Computed properties of RaPdO3 (P63mc)

The starting structure is a guess, made by putting other elements into another crystal's structure, with its cell estimated from like compounds, by learned potentials and a fit to DFT's volumes.

We optimised the atoms and lattice with plane-wave r2SCAN in our DFT code, keeping the symmetry. We then ran the hybrid HSE06 (our DFT code) on the result. For comparison we relaxed it with PBEsol (our DFT code) and the machine-learned potential PET-MAD-S 1.6.

Computing times, on virtual CPUs of a shared AMD EPYC server
Method | k-points | One run
r2SCAN (our DFT code) | 5×5×5 | 46 s on 1 CPU
PBEsol (our DFT code) | 5×5×5 | 39 s on 1 CPU
r2SCAN+D3(BJ) (our DFT code) | 5×5×5 | 26 s on 1 CPU
TM (VASP) | 5×5×5 | not given
TPSSh (VASP) | 3×3×3 | not given
HSE06 (our DFT code) | 3×3×3 | 70 s on 1 CPU
HSE06+BSE (VASP) | 5×5×5 | not given
PET-MAD-S 1.6 | n/a | under 1 s on 1 CPU
One run is the wall time to compute the 10-atom cell from scratch, at fixed geometry with those k-points, plus any analysis of its bands, orbitals and charges, which differs between methods. The time of a method with +BSE in its name includes its semilocal bands and screening, but not the run whose gap it borrows.

Spin-orbit coupling is left out of the properties listed below, though the crystal holds Ra.

Band gap (eV): r2SCAN gives 1.83, HSE06 gives 3.17, PBEsol gives 1.49
Formation energy (eV/atom): r2SCAN gives −1.605, PBEsol gives −1.502
Volume per atom (Å³): r2SCAN gives 15.81, PBEsol gives 15.51, PET-MAD-S 1.6 gives 15.28
Mean static permittivity: r2SCAN gives 15.4, PBEsol gives 14.6
Bulk modulus (GPa): PBEsol gives 68, PET-MAD-S 1.6 gives 74
Harmonic-mean electron mass (m_e): r2SCAN gives 1.236, PBEsol gives 1.230

In r2SCAN the gap is indirect; the valence edge is mainly O p and Pd d; the conduction edge is mainly O p and Pd d. Excitons were added by the Bethe-Salpeter equation (HSE06+BSE, in VASP), on r2SCAN bands moved rigidly to the gap of HSE06. In tests, such excitons' binding energies lay 10 to 90% above those of published calculations. The ions are held still. In a polar crystal their screening weakens the real binding, at times severalfold if it is well under 1 eV. In HSE06+BSE, the lowest direct exciton's binding energy is 1.48 eV. The binding energy counts from the smallest direct gap, and that exciton is dark or weak.

At 0 K, r2SCAN finds no imaginary vibration at the zone centre.

{"space_group": "P63mc (No. 186)", "abc_angstrom": [5.857, 5.857, 5.323], "angles": [90, 90, 120], "sites": [["O", "6c", 0.1495, 0.2989, 0.4286], ["Pd", "2a", 0, 0, 0.1798], ["Ra", "2b", 0.3333, 0.6667, 0.0128]]}

Pd has 6 O at 2.01 to 2.02 Å.